Relaxed structures from a DFT study of these cases:
- PH3 adsorbed on amorphous HfO2 with 6.7 OH per nm²
- the reaction PH3 → PH2* + H* (with the H going to the surface's O) on amorphous HfO2 with 6.7 OH per nm²
- the reaction PH3 → PH2* + H* on amorphous HfO2 with 6.7 OH per nm²
- the reaction O-H* + PH3 → O-PH2* + H2 on amorphous HfO2 with 6.7 OH per nm²

They can include metastable forms and reference structures, such as a clean host or a free molecule. Learned potentials proposed many of the starting structures, and made any amorphous part.

A slab (H14Hf28O63), relaxed in r2SCAN+rVV10 with the first 49 atoms held:
105
Lattice="11.0452 0 0 -0.3012 10.8186 0 0 0 30" pbc="T T F"
H 3.936 6.808 6
O 4.146 7.474 6.655
H 0.503 1.544 7.021
H 2.618 3.776 7.006
O 1.034 0.885 7.479
O 1.971 3.436 7.627
H 6.892 8.544 7.691
O 1.544 9.102 7.87
O 9.528 8.735 8.066
Hf 3.057 7.979 8.209
H 4.377 10.627 8.22
O 2.018 6.307 8.3
O 4.565 9.685 8.312
O 6.901 8.256 8.61
Hf -0.088 9.996 8.558
O 10.165 4.413 8.75
Hf 2.333 1.742 8.914
O 4.261 1.958 8.916
Hf 1.026 4.792 8.981
H 6.879 6.044 8.958
O 9.872 0.572 9.287
O 6.962 5.309 9.578
O 7.57 2.533 9.751
Hf 8.725 8.243 9.782
O 1.72 0.124 9.932
Hf 5.617 9.168 10.042
O 1.548 3.061 10.13
Hf 8.717 4.309 10.109
O 3.958 7.954 10.117
Hf 5.618 2.347 10.356
O 9.403 6.454 10.39
O 10.53 9.066 10.431
O 5.564 0.263 10.567
Hf 8.797 1.012 10.78
O 7.66 9.826 10.836
O 0.983 5.385 10.872
O 5.046 4.194 10.951
O 6.887 7.56 10.973
O 9.74 2.813 11.216
Hf 6.206 5.764 11.69
O 1.466 8.172 11.661
Hf 0.732 10.249 11.7
Hf -0.152 6.857 11.828
Hf 0.517 3.438 11.92
O 7.726 4.499 11.956
O 4.279 2.08 12.061
O 6.846 1.814 12.203
Hf 3.387 7.977 12.179
O 5.192 9.052 12.168
O 9.916 0.171 12.286
O 0.955 1.468 12.341
O 4.172 6.118 12.328
O 10.296 5.037 12.586
O 2.785 10.18 12.55
Hf 5.165 0.312 12.659
Hf 7.388 8.717 12.745
Hf 4.028 4.004 12.77
O 9.401 8.096 12.819
O 2.093 3.855 13.167
O 6.77 6.869 13.444
O 6.684 10.447 13.511
Hf 7.477 3.104 13.602
O 5.784 4.29 13.587
O 0.433 9.898 13.731
O 0.403 6.851 13.912
Hf 10.754 1.057 14.003
O -0.069 3.153 14.217
O 3.019 8.112 14.243
O 8.854 1.757 14.354
O 4.41 0.143 14.538
Hf 10.262 5.136 14.571
O 8.29 4.731 14.776
H 5.795 4.91 14.838
Hf 10.157 8.602 14.776
Hf 2.243 10.096 14.759
O 6.467 1.893 14.937
O 7.882 8.706 14.897
O 3.231 5.21 14.988
O 1.547 1.216 15.078
Hf 7.851 0.141 15.21
Hf 1.889 3.292 15.171
O 3.903 2.87 15.343
Hf 7.466 6.633 15.291
Hf 1.936 6.801 15.363
O 9.598 10.492 15.402
O 9.479 6.819 15.628
O 0.775 5.037 15.816
O 5.887 5.363 15.776
O 0.981 8.601 15.863
Hf 5.013 1.238 16.14
O 6.561 0.025 16.707
Hf 4.209 4.657 16.731
O 3.081 10.673 16.708
O 6.627 7.47 17.141
O 2.99 6.445 17.151
H 6.427 8.416 17.232
O 2.375 3.624 17.264
H 2.468 10.738 17.445
O 5.12 2.845 17.579
H 1.703 4.218 17.617
H 5.975 6.878 17.663
H 3.181 6.915 17.965
H 5.736 2.858 18.314
O 5.116 5.69 18.332
H 5.727 5.254 18.929

A slab (H17Hf28O63P), relaxed in r2SCAN+rVV10 with the first 49 atoms held:
109
Lattice="11.0452 0 0 -0.3012 10.8186 0 0 0 30" pbc="T T F"
H 3.936 6.808 6
O 4.146 7.474 6.655
H 0.503 1.544 7.021
H 2.618 3.776 7.006
O 1.034 0.885 7.479
O 1.971 3.436 7.627
H 6.892 8.544 7.691
O 1.544 9.102 7.87
O 9.528 8.735 8.066
Hf 3.057 7.979 8.209
H 4.377 10.627 8.22
O 2.018 6.307 8.3
O 4.565 9.685 8.312
O 6.901 8.256 8.61
Hf -0.088 9.996 8.558
O 10.165 4.413 8.75
Hf 2.333 1.742 8.914
O 4.261 1.958 8.916
Hf 1.026 4.792 8.981
H 6.879 6.044 8.958
O 9.872 0.572 9.287
O 6.962 5.309 9.578
O 7.57 2.533 9.751
Hf 8.725 8.243 9.782
O 1.72 0.124 9.932
Hf 5.617 9.168 10.042
O 1.548 3.061 10.13
Hf 8.717 4.309 10.109
O 3.958 7.954 10.117
Hf 5.618 2.347 10.356
O 9.403 6.454 10.39
O 10.53 9.066 10.431
O 5.564 0.263 10.567
Hf 8.797 1.012 10.78
O 7.66 9.826 10.836
O 0.983 5.385 10.872
O 5.046 4.194 10.951
O 6.887 7.56 10.973
O 9.74 2.813 11.216
Hf 6.206 5.764 11.69
O 1.466 8.172 11.661
Hf 0.732 10.249 11.7
Hf -0.152 6.857 11.828
Hf 0.517 3.438 11.92
O 7.726 4.499 11.956
O 4.279 2.08 12.061
O 6.846 1.814 12.203
Hf 3.387 7.977 12.179
O 5.192 9.052 12.168
O 9.972 0.167 12.241
O 0.99 1.485 12.343
O 4.177 6.119 12.335
O 2.784 10.165 12.547
O 10.291 5.043 12.588
Hf 5.21 0.299 12.65
Hf 4.029 3.982 12.778
O 9.397 8.105 12.832
Hf 7.369 8.733 12.784
O 2.078 3.924 13.16
O 6.773 6.88 13.46
Hf 7.476 3.114 13.597
O 5.789 4.298 13.588
O 6.674 10.447 13.581
O 0.445 9.898 13.725
O 0.409 6.854 13.914
Hf 10.77 1.056 13.973
O 8.85 1.726 14.243
O -0.082 3.155 14.199
O 3.014 8.12 14.257
O 4.39 0.168 14.503
Hf 10.261 5.138 14.571
Hf 2.238 10.088 14.74
O 8.292 4.725 14.777
H 5.772 4.953 14.813
Hf 10.153 8.593 14.765
O 6.495 1.903 15.019
O 3.219 5.267 15.014
O 7.907 8.691 14.965
O 1.542 1.243 15.065
O 3.884 2.915 15.124
Hf 1.844 3.314 15.129
Hf 7.958 0.229 15.323
Hf 7.499 6.626 15.317
O 9.637 10.497 15.348
Hf 1.914 6.823 15.377
O 9.514 6.805 15.631
O 0.77 5.023 15.825
O 5.862 5.401 15.758
O 0.98 8.621 15.868
Hf 4.86 1.392 16.005
O 5.967 10.612 16.647
Hf 4.198 4.741 16.726
O 3.033 10.779 16.692
H 8.303 1.139 17.006
O 2.46 3.538 17.202
O 2.962 6.464 17.191
O 6.924 7.125 17.343
H 2.668 0.113 17.368
O 5.144 2.921 17.496
H 1.772 4.03 17.665
H 6.973 8.008 17.736
H 6.174 6.563 17.822
H 6.034 2.956 17.864
H 3.146 6.958 17.993
H 7.554 9.796 18.249
P 6.306 10.504 18.248
O 5.138 5.677 18.364
H 5.564 9.296 18.521
H 5.543 5.125 19.037
